Relaxed structures: Pm-3m ScAl3(100) on P-6m2 WC(10-10)

1 cell of ScAl3(100) on 2 of WC(10-10), with [001] along [1-213]; the film is strained by +0.7% and −1.8% in the plane and +0.5% along its normal. The learned potential PET-MAD placed the film on the substrate, for up to three pairs of terminations. DFT then relaxed up to 6 Å on each side of the interface, with the rest of the substrate held and the rest of the film rigid, and the same atoms of each slab alone.

The interface (9 Al, 10 C, 3 Sc and 10 W atoms), relaxed in r2SCAN+rVV10:
32
Lattice="2.8329 2.9049 0 -2.8329 2.9049 0 0 0 35.84" pbc="T T F"
W -0.002 2.905 6.575
W 2.83 2.905 6.575
C 1.413 1.452 7.302
C 1.413 4.357 7.302
W -0.001 1.452 9.006
W -0.002 4.357 9.006
C -1.421 2.905 9.862
C 1.411 2.905 9.862
W 0 0 11.537
W 0 2.905 11.537
C -1.416 1.453 12.375
C 1.416 1.453 12.375
W 0.001 1.452 14.047
W 0.001 4.357 14.047
C -1.416 2.905 14.886
C 1.417 2.905 14.891
W -2.831 2.905 16.56
W 0.001 2.905 16.56
C -1.415 1.459 17.379
C -1.415 4.35 17.379
Al 0.002 1.452 18.951
Al 0.002 4.357 18.951
Al -1.412 2.903 21.06
Sc 1.421 2.903 21.124
Al 0.005 1.45 23.145
Al 0.005 4.355 23.145
Al -1.409 2.902 25.179
Sc 1.421 2.903 25.182
Al 0.008 1.457 27.256
Al 0.013 4.362 27.257
Al -1.41 2.907 29.291
Sc 1.421 2.905 29.274

The strained slab of Pm-3m ScAl3(100) alone (9 Al and 3 Sc atoms), relaxed in r2SCAN+rVV10:
12
Lattice="2.8329 2.9049 0 -2.8329 2.9049 0 0 0 24" pbc="T T F"
Al 0.009 1.446 6.842
Al 0.009 4.351 6.841
Al -1.407 2.899 8.864
Sc 1.426 2.899 8.938
Al 0.009 1.446 10.997
Al 0.01 4.351 10.997
Al -1.404 2.898 13.04
Sc 1.426 2.899 13.043
Al 0.012 1.453 15.118
Al 0.018 4.358 15.118
Sc 1.426 2.901 17.135
Al -1.406 2.903 17.153

The interface (9 Al, 10 C, 3 Sc and 10 W atoms), relaxed in r2SCAN+rVV10:
32
Lattice="2.8329 2.9049 0 -2.8329 2.9049 0 0 0 35.84" pbc="T T F"
W -0.002 2.905 6.522
W 2.83 2.905 6.522
C 1.413 1.452 7.249
C 1.413 4.357 7.249
W -0.001 1.452 8.953
W -0.002 4.357 8.953
C -1.421 2.905 9.809
C 1.411 2.905 9.809
W 0 0 11.483
W 0 2.905 11.483
C -1.416 1.453 12.322
C 1.416 1.453 12.322
W 0 1.452 13.996
W 0 4.357 14.001
C -1.416 2.905 14.838
C 1.417 2.905 14.838
W 0 2.906 16.516
W 0 5.809 16.516
C -1.406 1.452 17.32
C 1.406 1.452 17.32
Al 0 1.452 18.952
Sc 0.001 4.357 19.136
Al -1.416 2.905 21.155
Al 1.417 2.905 21.155
Al 0.001 1.453 23.194
Sc 0.001 4.357 23.202
Al -1.417 2.907 25.271
Al 1.418 2.904 25.271
Sc -0.002 4.355 27.302
Al -0.001 1.452 27.366
Al -1.416 2.905 29.413
Al 1.417 2.907 29.418

The strained slab of Pm-3m ScAl3(100) alone (9 Al and 3 Sc atoms), relaxed in r2SCAN+rVV10:
12
Lattice="2.8329 2.9049 0 -2.8329 2.9049 0 0 0 24" pbc="T T F"
Sc 0.003 4.357 6.824
Al 0.003 1.452 6.959
Al -1.413 2.905 8.891
Al 1.42 2.905 8.891
Sc 0.003 4.357 10.947
Al 0.003 1.452 10.961
Al -1.414 2.906 13.005
Al 1.421 2.903 13.005
Sc 0 4.354 15.036
Al 0.002 1.45 15.1
Al -1.413 2.904 17.147
Al 1.42 2.906 17.152
